Relaxed crystal structures

ErPt3 (Pm-3m), relaxed in r2SCAN:
{"group": "Pm-3m", "cell": {"a": 4.066}, "sites": [["Er", "1a", 0, 0, 0], ["Pt", "3c", 0, 0.5, 0.5]]}

Er2Pt9Ga3 (Cmcm), relaxed in r2SCAN:
{"group": "Cmcm", "cell": {"a": 13.364, "b": 7.637, "c": 9.067}, "sites": [["Er", "8g", 0.3371, 0.3305, 0.25], ["Ga", "8e", 0.3196, 0, 0], ["Ga", "4a", 0, 0, 0], ["Pt", "4c", 0, 0.1221, 0.25], ["Pt", "8g", 0.1084, 0.4468, 0.25], ["Pt", "8f", 0, 0.3329, 0.5721], ["Pt", "16h", 0.1655, 0.1696, 0.0776]]}

ErPt2 (Fd-3m), relaxed in r2SCAN:
{"group": "Fd-3m", "origin": 2, "cell": {"a": 7.599}, "sites": [["Er", "8a", 0.125, 0.125, 0.125], ["Pt", "16d", 0.5, 0.5, 0.5]]}

ErPt2Ga (P63/mmc), relaxed in r2SCAN:
{"group": "P6_3/mmc", "cell": {"a": 4.329, "c": 8.988}, "sites": [["Er", "2c", "1/3", "2/3", 0.25], ["Ga", "2a", 0, 0, 0], ["Pt", "4f", "1/3", "2/3", 0.5852]]}

Er2Pt9Ga3 (C2/c), relaxed in r2SCAN:
{"group": "C2/c", "cell": {"a": 13.278, "b": 7.679, "c": 10.084, "beta": 115.78}, "sites": [["Er", "8f", 0.3304, 0.0839, 0.2497], ["Pt", "4e", 0, 0.8629, 0.25], ["Pt", "8f", 0.1068, 0.1885, 0.2473], ["Pt", "8f", 0.9423, 0.4134, 0.0779], ["Pt", "8f", 0.1089, 0.9141, 0.0765], ["Pt", "8f", 0.7778, 0.9182, 0.0757], ["Ga", "4d", 0.25, 0.75, 0], ["Ga", "8f", 0.9106, 0.7304, 0.0002]]}

ErPt5Ga2 (I4/mmm), relaxed in r2SCAN:
{"group": "I4/mmm", "cell": {"a": 4.084, "c": 15.129}, "sites": [["Er", "2a", 0, 0, 0], ["Pt", "2b", 0, 0, 0.5], ["Pt", "8g", 0, 0.5, 0.1403], ["Ga", "4e", 0, 0, 0.2538]]}

ErPt6Ga3 (R-3c), relaxed in r2SCAN:
{"group": "R-3c", "cell": {"a": 7.582, "c": 39.002}, "sites": [["Er", "12c", 0, 0, 0.0837], ["Pt", "6b", 0, 0, 0], ["Pt", "12c", 0, 0, 0.1607], ["Pt", "18e", 0.2155, 0, 0.25], ["Pt", "36f", 0.6757, -0.0041, 0.2063], ["Ga", "36f", 0.3512, 0.0013, 0.1924]]}

Er2Pt9Ga3 (I4/mmm), relaxed in r2SCAN:
{"group": "I4/mmm", "cell": {"a": 4.084, "c": 53.467}, "sites": [["Er", "4e", 0, 0, 0.0376], ["Er", "4e", 0, 0, 0.3208], ["Pt", "4c", 0, 0.5, 0], ["Pt", "4e", 0, 0, 0.4621], ["Pt", "4e", 0, 0, 0.1792], ["Pt", "8g", 0, 0.5, 0.0777], ["Pt", "8g", 0, 0.5, 0.1394], ["Pt", "8g", 0, 0.5, 0.2189], ["Ga", "4e", 0, 0, 0.1093], ["Ga", "4e", 0, 0, 0.3926], ["Ga", "4e", 0, 0, 0.2489]]}

Er2Pt9Ga3 (C2/c), relaxed in r2SCAN:
{"group": "C2/c", "cell": {"a": 7.671, "b": 13.303, "c": 18.146, "beta": 90.26}, "sites": [["Er", "8f", 0.3297, 0.0015, 0.125], ["Er", "8f", 0.3365, 0.3318, 0.1249], ["Pt", "8f", 0.1192, 0.668, 0.1237], ["Pt", "8f", 0.4428, 0.7764, 0.1252], ["Pt", "8f", 0.4427, 0.5602, 0.1262], ["Pt", "8f", 0.6623, 0.6672, 0.038], ["Pt", "8f", 0.1677, 0.835, 0.0383], ["Pt", "8f", 0.1684, 0.5015, 0.039], ["Pt", "8f", 0.6684, 0.6683, 0.2119], ["Pt", "8f", 0.1692, 0.8324, 0.2117], ["Pt", "8f", 0.1684, 0.5026, 0.2112], ["Ga", "4a", 0, 0, 0], ["Ga", "8f", 0.9811, 0.6602, -0.0003], ["Ga", "4e", 0, 0.6669, 0.25], ["Ga", "4e", 0, 0.9881, 0.25], ["Ga", "4e", 0, 0.3474, 0.25]]}
